Relaxed structures: amorphous SiO2/HfO2 with an oxide layer of 50% Cs and 50% Zr

Each slab has the added oxide between SiO2 below and HfO2 above. Learned potentials melted, quenched and relaxed it. DFT then relaxed only its middle, for up to 12 steps.

A slab (Cs4Hf24O106Si24Zr4), relaxed in r2SCAN:
162
Lattice="10.5 0 0 0 10.5 0 0 0 30" pbc="T T F"
O 5.556 5.339 5.394
O 2.915 6.08 5.42
O 3.831 10.454 5.433
O 4.749 7.971 5.514
O 6.627 9.704 5.537
O 1.243 9.675 5.668
O 7.293 3.114 5.946
Si 4.431 6.442 5.899
O 9.223 9.119 5.936
Si 5.069 9.499 5.973
O 1.045 4.351 6.054
O 0.517 7.113 6.053
Si 2.395 0.167 6.231
O 1.891 1.73 6.286
Si 1.555 5.878 6.31
O 9.864 2.401 6.357
Si 6.113 4.17 6.392
Si 0.204 8.68 6.444
Si 7.862 9.688 6.614
Si 0.844 2.901 6.79
Si 8.362 2.306 6.923
O 4.822 3.277 6.864
O 8.015 0.734 7.102
O 4.457 6.346 7.513
O 5.171 9.845 7.572
O 6.718 4.893 7.731
O 2.683 10.059 7.718
O 7.599 8.615 7.829
O 1.917 5.953 7.891
O 0.293 8.938 8.051
Si 4.509 2.993 8.444
O 8.348 3.036 8.394
O 0.941 3.118 8.404
O 3.85 1.557 8.643
Si 3.371 5.82 8.576
Si 4.021 10.445 8.553
Si 7.117 3.914 8.974
O 3.652 4.265 8.993
O 5.896 2.886 9.25
Si 7.701 8.538 9.425
Si 0.472 8.614 9.619
O 8.136 7.031 9.736
O 3.84 6.88 9.842
O 9.695 1.594 9.918
Si 0.399 2.728 9.919
O 4.01 9.549 9.878
O 8.942 9.521 10.038
O 6.285 8.835 10.101
O 1.279 9.917 10.131
O 7.383 4.578 10.362
O 0.49 7.298 10.366
Si 4.806 8.148 10.505
O 1.564 1.941 10.801
O 10.463 4.046 10.757
Si 9.115 0.445 10.903
Si 7.487 6.094 10.888
Si 1.348 0.426 11.369
O 6.073 6.693 11.359
O 7.681 0.716 11.569
O 8.713 5.825 11.941
O 10.322 0.275 12.023
Si 9.877 4.694 12.147
O 4.337 8.522 12.074
O 5.034 0.652 12.237
O 2.48 0.028 12.442
Si 6.564 0.897 12.754
Cs 3.876 5.534 12.774
Si 4.005 9.975 12.762
O 9.152 3.458 12.961
O 0.507 5.385 13.07
O 6.71 2.433 13.295
Cs 8.105 7.764 13.744
O 6.771 10.321 13.93
Si 7.942 3.245 14.037
O 4.081 9.87 14.387
O 7.356 4.635 14.651
Zr 0.821 5.994 14.974
Cs 0.913 0.419 15.214
O 8.471 2.437 15.34
Cs 4.202 2.623 15.337
O 2.617 6.828 15.328
O 10.381 7.693 15.493
Zr 5.738 9.6 15.555
O 1.694 4.093 15.677
O 5.859 7.619 15.798
O 9.899 5.026 16.102
O 8.55 10.132 16.18
Hf 7.978 4.643 16.587
O 5.922 0.687 16.695
O 8.105 6.82 16.845
Hf 7.725 1.4 17.029
Hf 9.274 8.487 17.026
O 6.569 3.175 17.157
Zr 2.917 7.463 17.177
Hf 0.693 4.025 17.319
O 1.355 8.774 17.572
O 4.458 8.839 17.557
O 9.215 3.261 17.763
O 4.394 5.984 17.78
Hf 6.181 7.239 17.766
O 1.509 5.816 17.895
O 7.124 9.037 17.925
O 1.05 2.167 18.151
O 6.84 5.334 18.218
O 3.886 2.44 18.261
Zr 5.022 4.083 18.568
O 9.659 9.24 18.88
O 8.291 0.972 18.957
O 2.94 7.732 19.466
Hf 1.112 9.209 19.54
Hf 4.426 9.348 19.542
O 2.831 0.113 19.627
Hf 2.45 2.247 19.629
Hf 9.719 2.292 19.577
Hf 2.101 5.872 19.833
O 8.202 7.318 19.757
Hf 7.736 9.327 19.773
O 3.349 4.279 19.855
O 5.695 7.758 19.934
O 0.873 3.837 20.023
Hf 7.756 5.402 20.025
O 5.884 0.047 20.146
O 0.382 0.649 20.256
O 6.014 4.167 20.262
O 0.61 7.354 20.288
O 8.859 3.885 20.353
O 1.856 2.218 21.857
O 7.106 2.218 21.855
O 1.857 5.718 21.859
O 7.107 5.72 21.856
O 1.86 9.213 21.861
O 7.108 9.216 21.857
O 9.829 2.217 22.049
O 4.58 2.226 22.05
O 4.578 5.729 22.052
O 9.83 5.721 22.052
O 4.58 9.224 22.052
O 9.831 9.218 22.052
Hf 0.445 0.469 22.339
Hf 5.695 0.474 22.338
Hf 0.445 3.969 22.339
Hf 5.694 3.977 22.338
Hf 0.449 7.47 22.344
Hf 5.697 7.475 22.341
Hf 3.109 2.224 23.44
Hf 8.357 2.217 23.439
Hf 3.109 5.725 23.444
Hf 8.36 5.719 23.441
Hf 3.112 9.222 23.445
Hf 8.361 9.218 23.441
O 1.814 0.474 23.814
O 7.062 0.472 23.813
O 1.813 3.975 23.814
O 7.063 3.973 23.813
O 1.818 7.469 23.82
O 7.068 7.47 23.815
O 4.255 0.476 23.863
O 9.505 0.468 23.863
O 4.256 3.976 23.864
O 9.505 3.967 23.862
O 4.261 7.477 23.871
O 9.509 7.47 23.869

A slab (Cs4Hf24O106Si24Zr4), relaxed in r2SCAN:
162
Lattice="10.5 0 0 0 10.5 0 0 0 30" pbc="T T F"
O 7.792 6.409 5.41
O 9.318 0.576 5.523
O 5.131 6.697 5.518
O 0.735 9.336 5.547
O 4.4 3.028 5.6
O 6.5 4.325 5.562
O 9.634 3.344 5.693
O 7.236 1.981 5.848
O 1.735 3.892 5.785
O 2.828 7.731 5.806
O 10.344 5.91 5.9
Si 6.416 5.857 5.984
Si 8.843 1.992 6.183
Si 5.953 2.95 6.164
O 9.013 8.357 6.163
Si 0.259 4.372 6.304
Si 9.833 9.723 6.259
Si 9.035 6.769 6.365
Si 2.049 9.017 6.404
Si 3.193 3.701 6.513
O 2.794 10.474 6.512
Si 3.943 6.858 6.62
O 3.531 5.275 6.994
O 3.059 2.506 7.635
O 6.294 5.914 7.613
O 9.304 1.963 7.752
O 5.747 2.725 7.753
Si 2.815 0.906 7.864
O 0.318 4.396 7.931
O 8.743 6.346 7.938
O 4.352 7.884 7.856
O 1.593 8.544 7.887
O 9.842 10.011 7.859
Si 10.226 0.905 8.586
O 1.346 0.961 8.555
O 3.918 0.04 8.75
Si 7.461 5.685 8.715
O 7.516 4.09 9.032
Si 4.257 8.966 9.052
Si 6.223 3.15 9.217
Si 0.766 4.915 9.407
O 1.134 6.502 9.435
Si 1.594 8.053 9.439
O 5.714 9.028 9.71
O 2.065 4.073 9.899
O 3.129 8.261 9.998
O 9.669 0.988 10.089
O 6.526 1.821 10.092
O 5.195 4.054 10.058
O 7.169 6.457 10.088
O 0.742 8.976 10.452
O 10.131 4.618 10.555
O 8.002 9.511 10.896
Si 6.422 9.231 11.122
Si 8.976 0.248 11.333
O 3.766 2.442 11.346
Si 2.506 3.445 11.338
Si 6.489 1.487 11.671
Si 4.88 3.881 11.665
Si 6.877 6.436 11.675
O 5.775 0.032 11.904
O 6.15 7.886 11.991
O 1.105 3.003 12.064
Si 10.338 4.085 12.101
O 3.448 4.611 12.114
Si 0.917 9.368 12.071
O 8.008 1.256 12.164
O 5.99 5.168 12.176
O 10.103 10.317 12.372
O 5.926 2.77 12.541
O 8.239 6.501 12.506
O 2.223 9.996 12.644
O 8.986 3.619 12.82
O 0.516 7.986 12.828
O 0.495 5.254 13.038
Cs 3.446 7.274 12.988
Zr 9.836 6.685 13.646
Zr 7.358 3.939 14.15
Cs 4.153 0.386 14.549
Cs 0.345 1.456 14.726
O 5.847 4.946 14.918
O 8.587 5.363 14.978
O 7.482 2.416 15.447
O 10.19 7.5 15.559
O 3.156 6.219 15.735
Zr 5.09 6.079 16.383
O 6.821 7.192 16.532
Hf 8.747 6.468 16.633
Zr 1.635 7.125 16.573
O 2.63 8.871 16.626
O 6.431 10.057 16.738
O 9.299 0.222 16.95
Hf 7.485 1.141 17.035
O 0.084 5.499 17.144
O 5.354 4.73 17.745
O 4.734 7.698 17.97
O 5.767 2.021 18.203
O 8.237 5.215 18.2
O 8.552 7.889 18.258
Hf 6.437 8.703 18.258
O 8.466 2.688 18.399
O 1.13 2.928 18.362
O 2.159 6.657 18.411
O 0.968 8.764 18.533
Hf 9.682 9.594 18.531
Hf 10.135 4.192 18.591
Hf 3.217 9.002 18.568
Hf 6.745 3.897 18.832
O 7.785 0.01 19.08
O 2.821 0.518 19.11
O 5.041 9.94 19.231
O 10.301 0.487 19.846
Hf 4.767 1.325 19.823
Hf 1.465 1.776 19.907
O 10.265 5.664 19.94
Cs 3.938 5.425 20.018
Hf 1.102 7.264 20.016
Hf 8.549 1.54 20.144
Hf 8.24 6.622 20.085
O 6.894 5.152 20.332
O 6.84 8.01 20.26
O 6.615 2.472 20.483
O 3.235 2.646 20.489
O 10.078 2.936 20.504
O 2.862 8.229 20.462
O 9.884 8.196 20.52
O 1.36 1.595 22.16
O 4.858 1.596 22.16
O 8.359 1.597 22.162
O 1.36 6.846 22.152
O 4.861 6.848 22.152
O 8.362 6.847 22.154
O 4.857 4.122 22.348
O 8.359 4.123 22.35
O 4.865 9.375 22.349
O 8.364 9.376 22.346
O 1.361 4.122 22.35
O 1.36 9.374 22.35
Hf 3.109 3.005 22.642
Hf 6.608 3.007 22.64
Hf 10.109 3.007 22.641
Hf 3.113 8.259 22.633
Hf 6.613 8.259 22.633
Hf 10.111 8.258 22.636
Hf 1.361 0.342 23.744
Hf 4.863 0.342 23.743
Hf 8.362 0.343 23.744
Hf 1.362 5.594 23.738
Hf 4.859 5.595 23.736
Hf 8.36 5.595 23.738
O 3.108 1.635 24.118
O 6.606 1.639 24.116
O 10.112 1.637 24.116
O 3.109 6.887 24.105
O 6.611 6.89 24.108
O 10.113 6.888 24.11
O 3.111 4.445 24.167
O 6.608 4.449 24.162
O 10.109 4.447 24.165
O 3.113 9.693 24.163
O 6.615 9.696 24.165
O 10.109 9.694 24.168

A slab (Cs4Hf24O106Si24Zr4), relaxed in r2SCAN:
162
Lattice="10.5 0 0 0 10.5 0 0 0 30" pbc="T T F"
O 3.676 7.601 5.308
O 3.082 10.198 5.442
O 5.307 5.463 5.523
O 2.122 2.226 5.604
O 2.661 4.949 5.598
O 0.123 4.007 5.8
O 5.762 9.239 5.815
Si 3.829 6.07 5.905
O 0.396 0.261 6.032
O 7.292 7.121 6.048
Si 4.127 9.036 5.987
O 7.866 4.524 6.057
O 8.358 9.813 6.112
Si 1.979 0.696 6.18
O 8.884 2.026 6.158
Si 1.704 3.715 6.161
Si 6.698 5.622 6.404
Si 9.169 3.607 6.482
Si 7.172 8.71 6.481
Si 9.377 0.523 6.61
O 3.804 6.419 7.488
O 4.008 9.13 7.604
O 2.336 0.606 7.775
O 1.901 3.538 7.764
O 6.119 5.39 7.956
O 9.402 3.874 8.067
O 7.287 8.563 8.114
O 9.405 0.626 8.237
O 8.967 6.445 8.351
Si 3.455 10.267 8.599
Si 4.685 5.792 8.679
Si 9.754 5.168 8.972
O 0.86 5.498 9.024
Si 8.414 7.812 9.025
O 4.608 0.813 9.122
Si 2.074 4.354 9.147
O 3.688 4.625 9.185
O 9.656 8.827 9.39
Si 9.643 10.441 9.648
O 2.689 9.355 9.704
O 4.894 6.707 9.966
O 8.302 0.371 10.434
O 0.479 0.507 10.383
O 9.272 5.001 10.484
O 7.683 7.534 10.465
O 1.896 3.642 10.602
Si 4.54 0.814 10.811
Si 3.082 9.037 11.236
O 3.001 1.328 11.261
O 5.969 1.336 11.432
O 4.498 9.791 11.395
Si 4.41 6.511 11.509
Si 7.357 0.438 11.715
Si 1.491 0.666 11.651
O 3.191 7.547 11.743
O 9.78 2.921 11.894
O 3.627 5.168 11.913
Si 9.702 4.541 11.978
Si 7.144 7.859 11.966
Si 2.204 4.301 12.101
O 6.895 9.46 12.116
O 1.924 9.674 12.152
O 0.751 5.082 12.322
O 5.773 6.93 12.29
O 8.275 1.049 12.92
O 0.599 1.091 12.938
O 8.588 4.887 13.036
Si 9.68 1.905 13.134
O 8.062 7.448 13.189
O 2.599 3.44 13.388
Cs 0.409 7.662 13.769
O 5.649 4.539 14.295
Zr 7.221 5.889 14.313
O 9.64 2.448 14.632
Cs 6.027 1.674 14.894
Zr 3.759 4.386 14.941
O 2.402 5.875 15.087
O 6.085 7.119 15.354
O 8.718 5.558 15.702
Cs 1.63 0.562 16.35
O 3.74 2.906 16.327
Zr 9.42 3.634 16.273
O 4.166 5.288 16.833
O 0.549 7.621 16.75
O 7.619 3.265 16.956
Hf 2.154 6.412 16.976
O 0.421 4.951 17.146
Zr 5.6 6.797 17.27
O 3.62 7.808 17.32
Cs 7.495 10.029 17.347
Hf 9.458 6.588 17.451
O 7.649 7.239 17.485
O 10.229 2.487 17.661
Hf 4.005 3.666 18.209
O 2.399 5.083 18.691
O 5.801 5.156 18.715
O 4.953 10.395 18.724
O 2.392 2.522 18.809
O 8.979 4.959 18.775
O 9.896 9.947 18.803
O 5.545 2.556 18.884
Hf 7.287 3.612 18.941
Hf 0.691 3.567 19.008
O 5.579 7.783 19.017
O 1.97 10.039 19.017
Hf 3.791 8.783 19.244
O 9.953 7.482 19.378
O 1.816 7.715 19.439
Si 0.583 8.929 19.444
O 7.961 1.933 19.716
Hf 5.552 0.865 20.327
Hf 9.204 0.542 20.404
O 0.395 1.965 20.382
Hf 2.294 1.022 20.462
Hf 2.415 6.008 20.543
Hf 8.976 6.094 20.542
Hf 5.715 6.285 20.504
O 0.507 4.906 20.749
O 3.957 1.952 20.826
O 7.407 4.607 20.848
O 7.445 7.197 20.82
O 3.936 7.317 20.754
O 3.983 4.784 20.855
O 7.408 10.19 20.872
O 0.418 9.634 20.969
O 3.897 9.961 20.95
O 2.19 0.572 22.56
O 5.69 0.575 22.555
O 9.181 0.574 22.557
O 2.192 5.824 22.564
O 5.694 5.827 22.566
O 9.183 5.825 22.568
O 2.194 3.295 22.753
O 5.691 3.298 22.759
O 9.189 3.299 22.756
O 2.193 8.545 22.756
O 5.696 8.545 22.759
O 9.192 8.545 22.756
Hf 0.443 4.412 23.045
Hf 3.943 4.412 23.047
Hf 7.441 4.415 23.05
Hf 0.442 9.66 23.041
Hf 3.945 9.659 23.04
Hf 7.442 9.661 23.04
Hf 2.192 1.823 24.143
Hf 5.691 1.821 24.143
Hf 9.188 1.824 24.142
Hf 2.193 7.075 24.148
Hf 5.694 7.074 24.153
Hf 9.192 7.075 24.152
O 0.435 0.527 24.513
O 3.944 0.525 24.513
O 7.437 0.528 24.514
O 0.443 5.778 24.52
O 3.943 5.777 24.522
O 7.44 5.778 24.53
O 0.443 2.968 24.565
O 3.94 2.967 24.572
O 7.44 2.97 24.572
O 0.443 8.221 24.57
O 3.943 8.22 24.57
O 7.445 8.223 24.575

A slab (Cs4Hf24O106Si24Zr4), relaxed in r2SCAN:
162
Lattice="10.5 0 0 0 10.5 0 0 0 30" pbc="T T F"
O 2.317 4.683 5.216
O 4.77 3.497 5.41
O 10.159 4.002 5.379
O 4.715 6.122 5.487
O 7.372 3.883 5.768
Si 3.841 4.795 5.809
O 1.594 2.268 5.99
Si 1.159 3.825 6.005
O 6.919 7.622 6.021
O 6.469 1.469 6.242
Si 6.066 3.047 6.293
Si 8.874 3.632 6.33
O 2.811 0.039 6.362
O 8.157 9.908 6.363
Si 5.41 7.195 6.497
O 8.982 2.022 6.624
O 4.389 8.449 6.565
O 9.612 7.793 6.777
Si 7.846 0.887 6.919
Si 8.081 8.376 6.904
Si 2.26 1.358 7.139
Si 3.17 9.232 7.256
O 3.602 4.779 7.408
O 1.856 8.238 7.422
O 1.033 4.197 7.591
O 8.996 4.578 7.653
O 5.712 3.369 7.865
Si 0.318 7.854 7.898
O 3.384 2.216 7.951
O 5.585 6.609 8.012
O 1.217 0.791 8.242
Si 4.162 3.597 8.35
O 7.768 0.681 8.505
Si 10.361 4.846 8.505
O 7.567 8.204 8.464
O 3.718 9.927 8.632
O 0.245 6.421 8.671
O 10.392 9.069 8.874
Si 6.251 7.463 9.234
Si 0.937 10.202 9.458
O 8.247 2.91 9.837
Si 7.504 1.47 9.897
O 4.137 3.718 9.958
O 10.448 4.231 9.979
O 5.028 8.3 9.993
Si 3.77 9.393 10.149
O 2.096 9.247 10.211
O 5.959 1.8 10.252
O 6.807 6.443 10.363
O 0.248 0.591 10.579
Si 9.252 3.634 10.88
Si 5.113 2.951 11.034
O 8.186 0.625 11.092
O 4.093 10.317 11.403
O 6.017 4.156 11.649
O 8.522 4.888 11.572
Si 7.003 5.452 11.637
Si 9.669 0.94 11.731
Cs 10.085 7.646 11.671
O 9.758 2.567 11.971
O 4.34 2.241 12.263
Si 3.944 0.708 12.786
O 9.933 0.113 13.021
O 6.863 6.183 13.037
O 2.537 0.704 13.536
O 1.041 6.273 13.543
O 5.04 0.132 13.835
O 8.08 8.436 13.866
O 5.467 8.022 14.03
Cs 3.724 5.402 14.131
Si 6.951 7.35 14.221
Hf 9.229 9.877 14.749
O 0.602 8.701 14.794
Si 0.647 7.048 14.868
Si 5.039 9.347 14.879
Cs 6.901 3.549 15.159
O 8.077 0.868 15.283
O 3.524 9.062 15.42
Zr 2.082 0.098 15.501
O 9.728 6.602 15.51
O 7.083 6.609 15.637
Cs 0.375 3.7 15.727
O 0.174 0.413 15.975
O 1.785 6.585 16.007
O 6.014 9.58 16.094
O 2.85 1.613 16.541
O 8.668 9.127 16.685
O 4.429 4.168 17.029
Hf 7.23 0.326 17.07
O 5.854 1.727 17.124
Hf 8.521 6.975 17.091
Zr 2.851 7.721 17.158
O 4.569 6.928 17.315
O 1.859 9.513 17.355
Hf 4.184 2.385 17.831
Hf 10.393 9.798 17.763
O 9.457 5.347 17.877
O 9.154 1.035 18.098
O 10.042 7.87 18.334
Zr 5.201 5.412 18.512
O 7.052 6.722 18.653
O 6.567 3.889 18.856
O 6.646 10.191 18.904
O 2.04 7.033 18.952
O 0.934 3.705 19.122
Zr 0.13 6.069 19.268
O 0.696 0.204 19.409
Hf 10.307 2.047 19.427
O 3.862 3.747 19.499
O 3.824 0.992 19.588
O 4.463 6.335 20.165
Hf 5.553 10.439 20.407
O 8.981 2.777 20.529
Hf 7.162 3.433 20.629
Hf 2.321 3.726 20.636
O 9.254 6.498 20.555
Hf 7.38 7.044 20.621
O 3.855 9.149 20.563
Hf 2.289 0.015 20.661
Hf 2.919 7.333 20.773
O 1.377 1.939 21.103
O 1.534 5.513 21.076
O 6.186 1.774 21.153
O 6.633 5.314 21.224
O 1.392 8.8 21.2
O 6.485 8.787 21.207
O 2.507 0.115 22.829
O 7.759 0.108 22.837
O 2.505 3.616 22.833
O 7.756 3.613 22.837
O 2.501 7.124 22.831
O 7.753 7.112 22.835
O 5.233 0.114 23.03
O 10.482 0.115 23.024
O 5.233 3.615 23.03
O 10.48 3.616 23.025
O 5.228 7.115 23.027
O 10.477 7.117 23.025
Hf 1.098 1.866 23.314
Hf 6.348 1.864 23.323
Hf 1.094 5.368 23.316
Hf 6.345 5.366 23.321
Hf 1.097 8.866 23.313
Hf 6.346 8.864 23.32
Hf 3.761 0.113 24.415
Hf 9.015 0.112 24.416
Hf 3.761 3.614 24.417
Hf 9.013 3.613 24.418
Hf 3.758 7.116 24.416
Hf 9.011 7.114 24.417
O 2.469 1.867 24.786
O 4.909 1.864 24.843
O 7.722 1.866 24.792
O 10.162 1.863 24.838
O 2.465 5.37 24.787
O 4.906 5.365 24.843
O 7.719 5.366 24.791
O 10.159 5.365 24.84
O 2.468 8.871 24.787
O 4.909 8.863 24.843
O 7.719 8.864 24.793
O 10.161 8.865 24.84

A slab (Cs4Hf24O106Si24Zr4), relaxed in r2SCAN:
162
Lattice="10.5 0 0 0 10.5 0 0 0 30" pbc="T T F"
O 1.498 8.148 5.237
O 9.318 9.075 5.339
O 4.139 8.991 5.366
O 6.758 9.815 5.606
O 3.448 6.298 5.657
Si 2.994 7.885 5.84
Si 0.307 8.926 6.028
O 0.81 10.486 6.131
Si 5.265 9.789 6.293
Si 8.231 9.89 6.265
O 5.073 0.924 6.467
O 8.931 0.849 6.656
O 4.364 3.748 6.697
O 0.397 2.699 6.909
Si 3.603 5.219 6.917
Si 0.012 1.104 7.019
Si 4.455 2.186 7.304
O 2.082 4.79 7.348
O 2.825 8.132 7.447
O 10.45 8.149 7.446
O 2.952 1.601 7.502
O 5.263 8.869 7.67
O 8.076 9.159 7.698
Si 1.056 3.74 8.018
O 4.382 6.175 8.025
O 8.307 6.559 8.117
Si 4.171 7.804 8.306
Si 9.045 8.014 8.276
O 0.596 0.721 8.518
O 5.297 2.321 8.703
Si 2.056 1.378 8.835
O 6.665 4.502 8.818
O 10.365 4.466 8.824
O 1.75 2.945 9.199
Si 7.473 5.825 9.298
Si 6.027 3.287 9.714
O 9.642 8.009 9.836
O 4.026 8.206 9.84
O 6.523 6.92 10.005
O 2.962 1.233 10.211
O 7.25 2.526 10.408
Si 9.921 4.611 10.367
O 8.453 5.259 10.44
O 4.802 3.421 10.801
O 0.439 5.793 10.83
O 1.67 8.277 10.849
Si 0.281 7.455 10.899
Si 3.498 2.491 11.228
O 9.713 3.155 11.152
Si 3.332 7.994 11.31
O 7.207 9.061 11.346
O 3.008 6.368 11.521
Si 6.525 7.592 11.494
Si 8.271 2.479 11.643
O 2.471 3.667 11.76
O 8.377 0.891 12.047
O 5.029 7.532 12.144
O 3.452 9.4 12.296
O 3.791 1.579 12.524
Si 2.752 5.122 12.494
O 10.256 7.519 12.463
Si 7.388 10.154 12.531
O 7.284 6.686 12.593
O 5.888 0.186 12.848
O 7.667 3.263 12.922
Si 4.276 0.11 13.05
Cs 0.757 1.121 13.273
O 9.402 5.068 13.304
O 1.449 5.525 13.414
O 4.019 4.987 13.495
Si 10.468 6.249 13.486
Zr 5.811 5.912 13.725
O 7.985 9.501 13.872
Si 8.461 4.047 14.169
O 3.944 0.139 14.633
O 7.195 4.839 14.91
O 10.297 6.891 14.943
O 9.29 3.075 15.08
Cs 2.802 7.775 15.114
O 0.09 9.709 15.222
O 5.623 6.902 15.324
Zr 9.067 8.5 15.252
Cs 7.098 1.379 15.84
Cs 1.34 4.124 16.061
O 1.793 0.985 16.481
Hf 3.67 0.53 16.591
O 8.198 7.244 16.758
Hf 6.463 5.949 16.941
O 8.801 9.699 16.976
O 4.568 2.157 17.133
O 4.692 9.382 17.081
Hf 0.315 10.289 17.164
O 4.721 5.14 17.4
O 1.387 8.619 17.386
O 7.047 4.257 17.984
O 6.281 7.354 18.452
Hf 8.196 8.349 18.468
Zr 4.721 3.571 18.645
O 0.242 1.363 18.663
O 2.611 4.496 18.824
Hf 4.951 8.83 18.908
O 3.056 10.018 18.933
O 6.776 9.834 18.996
O 10.04 4.116 19.124
O 10.189 9.344 19.111
Hf 1.665 8.444 19.318
O 3.26 2.188 19.499
Hf 1.305 2.998 19.496
Zr 8.035 3.43 19.481
O 8.951 6.926 19.602
O 3.552 7.453 19.6
O 6.219 2.301 19.689
O 8.589 1.655 20.291
O 1.169 6.783 20.261
Hf 3.019 5.633 20.445
Hf 10.137 0.36 20.495
Hf 10.022 5.64 20.541
Hf 3.011 0.61 20.623
Hf 6.828 0.55 20.581
O 4.63 4.515 20.651
O 4.891 10.065 20.859
O 1.231 1.682 20.993
O 1.46 9.664 20.998
O 1.351 4.388 21.061
O 8.325 4.513 21.062
O 8.395 9.778 21.079
O 3.094 0.421 22.677
O 6.614 0.423 22.682
O 10.109 0.429 22.682
O 3.11 5.674 22.68
O 6.592 5.677 22.682
O 10.11 5.678 22.677
O 3.103 3.145 22.863
O 6.598 3.151 22.869
O 10.104 3.155 22.88
O 3.107 8.397 22.871
O 6.61 8.401 22.879
O 10.109 8.401 22.869
Hf 1.357 4.268 23.16
Hf 4.849 4.27 23.165
Hf 8.351 4.266 23.162
Hf 1.357 9.519 23.163
Hf 4.857 9.512 23.161
Hf 8.36 9.52 23.168
Hf 3.101 1.681 24.258
Hf 6.601 1.684 24.26
Hf 10.105 1.682 24.266
Hf 3.106 6.931 24.264
Hf 6.605 6.93 24.266
Hf 10.109 6.934 24.26
O 1.353 0.39 24.638
O 4.851 0.39 24.624
O 8.359 0.392 24.64
O 1.358 5.641 24.632
O 4.851 5.638 24.642
O 8.354 5.641 24.628
O 1.358 2.833 24.689
O 4.848 2.831 24.689
O 8.347 2.831 24.688
O 1.356 8.083 24.69
O 4.855 8.081 24.691
O 8.361 8.081 24.692

A slab (Cs4Hf24O106Si24Zr4), relaxed in r2SCAN:
162
Lattice="10.5 0 0 0 10.5 0 0 0 30" pbc="T T F"
O 9.98 6.447 5.268
O 8.835 9.25 5.288
O 1.002 4.284 5.614
O 8.344 1.584 5.695
Si 9.176 7.733 5.906
O 3.7 4.014 6.031
O 8.813 4.104 6.009
O 4.013 0.08 6.069
O 2.123 1.965 6.135
Si 10.143 5.045 6.108
O 7.734 7.048 6.098
O 5.351 8.254 6.062
Si 8.335 0.041 6.217
O 6.27 3.27 6.28
Si 2.203 3.553 6.44
Si 7.845 2.907 6.53
O 1.362 9.98 6.493
O 5.545 5.747 6.65
O 6.756 10.362 6.557
Si 2.582 0.539 6.722
Si 5.262 9.753 6.686
Si 5.084 4.227 6.848
Si 6.294 7.138 6.779
O 10.095 8.07 7.203
O 9.394 0.018 7.473
Si 0.196 9.522 7.558
O 10.331 5.324 7.71
O 1.98 3.914 8.028
O 7.871 2.614 8.146
O 2.798 0.661 8.321
O 6.611 7.559 8.327
O 4.989 9.603 8.273
O 4.756 4.007 8.417
Si 0.583 4.335 8.757
O 10.26 2.956 8.93
O 0.914 9.46 9.007
Si 5.931 8.726 9.247
O 3.636 6.102 9.306
Si 8.77 2.605 9.488
Si 2.115 10.423 9.609
O 6.999 9.843 9.745
Si 4.484 4.751 9.789
O 1.002 5.335 10.022
O 3.085 9.342 10.27
O 8.557 1.228 10.362
O 6.203 2.128 10.401
O 8.221 3.836 10.392
Si 2.517 5.762 10.482
O 5.208 7.971 10.475
Si 7.003 0.709 10.648
O 1.716 0.986 10.745
O 5.83 4.768 10.678
O 3.291 4.36 10.869
Si 6.777 3.515 11.122
Cs 8.997 7.034 11.217
Si 3.797 8.307 11.244
O 2.759 7.029 11.499
O 6.374 0.16 12.04
O 3.879 1.139 12.292
Si 2.215 1.248 12.31
O 4.271 9.02 12.601
O 6.958 3.25 12.685
O 1.605 2.697 12.769
Si 4.931 0.025 12.86
O 9.536 3.262 13.006
O 8.024 5.553 13.207
O 1.71 0.126 13.33
Si 8.188 4.04 13.601
Si 0.419 3.098 13.861
Cs 5.223 5.619 14.308
O 5.349 0.038 14.389
Cs 8.374 0.396 14.517
O 0.281 1.849 14.938
O 0.571 4.294 14.904
O 7.978 3.575 15.135
O 3.315 2.002 15.346
Zr 2.037 0.596 15.359
O 3.058 9.468 15.892
Zr 4.993 9.781 16.222
O 5.565 3.652 16.529
O 7.074 9.391 16.532
O 5.344 7.634 16.614
O 8.012 6.778 16.748
Zr 0.2 3.115 16.752
Cs 1.813 6.758 16.826
Hf 3.824 2.953 17.108
Hf 7.479 3.506 17.13
O 1.983 3.785 17.136
Si 6.899 7.881 17.055
O 1.351 1.19 17.182
O 8.736 1.874 17.261
O 4.844 0.889 17.39
O 9.321 4.567 17.513
O 4.006 4.683 18.606
Hf 8.695 6.176 18.645
O 6.878 4.999 18.682
O 10.171 7.456 18.792
O 6.893 7.675 18.759
O 3.74 7.496 18.884
O 3.464 2.271 19.028
O 0.029 2.539 18.977
O 6.888 2.454 18.955
O 6.955 10.446 19.082
Hf 1.623 1.103 19.169
Hf 5.189 6.181 19.206
Hf 8.695 1.047 19.269
O 0.105 10.336 19.33
O 3.141 10.304 19.431
Hf 5.162 0.908 19.456
O 8.872 4.786 20.28
Hf 3.474 3.773 20.438
O 1.73 4.766 20.443
Hf 10.266 8.602 20.428
Hf 6.997 3.745 20.501
Zr 3.518 8.619 20.466
Hf 6.99 8.911 20.525
Hf 0.088 3.731 20.582
O 8.691 9.987 20.729
O 5.248 4.846 20.791
O 5.214 9.932 20.798
O 8.646 2.263 20.917
O 5.3 7.421 20.94
O 8.579 7.452 20.915
O 1.677 2.181 20.965
O 5.233 2.294 20.954
O 1.642 7.929 20.952
O 3.438 3.412 22.612
O 6.942 3.417 22.614
O 10.439 3.414 22.608
O 3.453 8.666 22.619
O 6.948 8.668 22.624
O 10.444 8.663 22.621
O 3.444 0.89 22.809
O 6.944 0.893 22.815
O 10.444 0.889 22.803
O 3.444 6.143 22.806
O 6.943 6.144 22.814
O 10.444 6.142 22.807
Hf 1.693 2.008 23.093
Hf 5.193 2.008 23.1
Hf 8.695 2.009 23.096
Hf 1.694 7.259 23.102
Hf 5.195 7.26 23.106
Hf 8.695 7.262 23.107
Hf 3.44 4.673 24.193
Hf 6.942 4.673 24.198
Hf 10.441 4.672 24.191
Hf 3.445 9.924 24.201
Hf 6.945 9.926 24.205
Hf 10.446 9.926 24.199
O 1.692 0.576 24.624
O 5.192 0.576 24.629
O 8.699 0.577 24.626
O 1.69 3.383 24.562
O 5.191 3.383 24.567
O 8.693 3.384 24.565
O 1.693 5.822 24.622
O 5.189 5.822 24.629
O 8.695 5.823 24.627
O 1.697 8.634 24.57
O 5.196 8.636 24.575
O 8.696 8.635 24.578
